Relaxed crystal structures

CsKSb2S4 (C2), relaxed in r2SCAN+rVV10:
{"group": "C2", "cell": {"a": 9.166, "b": 9.613, "c": 6.858, "beta": 120.38}, "sites": [["K", "2a", 0, 0.14, 0], ["Cs", "2b", 0, 0.8475, 0.5], ["Sb", "2a", 0, 0.5806, 0], ["Sb", "2b", 0, 0.4042, 0.5], ["S", "4c", 0.1931, 0.425, 0.9606], ["S", "4c", 0.8042, 0.5597, 0.5334]]}

K2SbAsS4 (Pc), relaxed in r2SCAN:
{"group": "Pn", "cell": {"a": 8.657, "b": 9.358, "c": 6.749, "beta": 120.67}, "sites": [["K", "2a", 0, 0.8979, 0.25], ["K", "2a", 0.0026, 0.6069, 0.7513], ["Sb", "2a", -0.0173, 0.3373, 0.2509], ["As", "2a", 0.0109, 0.1775, 0.7803], ["S", "2a", 0.1941, 0.1817, 0.2067], ["S", "2a", 0.7879, 0.1683, 0.2785], ["S", "2a", 0.1983, 0.3189, 0.7275], ["S", "2a", 0.8037, 0.3248, 0.7786]]}

KZr2SbSe6 (P-31m), relaxed in r2SCAN:
{"group": "P-31m", "cell": {"a": 6.817, "c": 7.986}, "sites": [["Sb", "1a", 0, 0, 0], ["K", "1b", 0, 0, 0.5], ["Zr", "2c", "1/3", "2/3", 0], ["Se", "6k", 0.3491, 0, 0.1939]]}

KHf2SbSe6 (P-31m), relaxed in r2SCAN:
{"group": "P-31m", "cell": {"a": 6.78, "c": 7.96}, "sites": [["Sb", "1a", 0, 0, 0], ["K", "1b", 0, 0, 0.5], ["Hf", "2c", "1/3", "2/3", 0], ["Se", "6k", 0.3528, 0, 0.1937]]}

KHf2SbS6 (P-31m), relaxed in r2SCAN+rVV10:
{"group": "P-31m", "cell": {"a": 6.499, "c": 7.495}, "sites": [["Sb", "1a", 0, 0, 0], ["K", "1b", 0, 0, 0.5], ["Hf", "2c", "1/3", "2/3", 0], ["S", "6k", 0.3529, 0, 0.1925]]}

KSn2SbSe6 (P-31m), relaxed in r2SCAN:
{"group": "P-31m", "cell": {"a": 6.806, "c": 8.071}, "sites": [["Sb", "1a", 0, 0, 0], ["K", "1b", 0, 0, 0.5], ["Sn", "2c", "1/3", "2/3", 0], ["Se", "6k", 0.3533, 0, 0.1967]]}

KHf2SbS6 (C2/m), relaxed in r2SCAN+rVV10:
{"group": "C2/m", "cell": {"a": 6.517, "b": 11.262, "c": 7.915, "beta": 107.65}, "sites": [["Sb", "2a", 0, 0, 0], ["K", "2d", 0, 0.5, 0.5], ["Hf", "4g", 0, 0.3335, 0], ["S", "4i", 0.7195, 0, 0.1903], ["S", "8j", 0.2464, 0.1764, 0.1906]]}

K2ZrSb2Se6 (C2/m), relaxed in r2SCAN+rVV10:
{"group": "C2/m", "cell": {"a": 7.058, "b": 12.145, "c": 8.04, "beta": 107.77}, "sites": [["Zr", "2a", 0, 0, 0], ["K", "4h", 0, 0.1712, 0.5], ["Sb", "4g", 0, 0.3314, 0], ["Se", "4i", 0.7533, 0, 0.2002], ["Se", "8j", 0.2305, 0.1585, 0.2021]]}
